Relaxed crystal structures

BaAu2S2 (I41/amd), relaxed in HSEsol:
{"group": "I4_1/amd", "origin": 2, "cell": {"a": 6.415, "c": 12.714}, "sites": [["Ba", "4a", 0, 0.75, 0.125], ["Au", "8d", 0, 0, 0.5], ["S", "8e", 0, 0.25, 0.121]]}
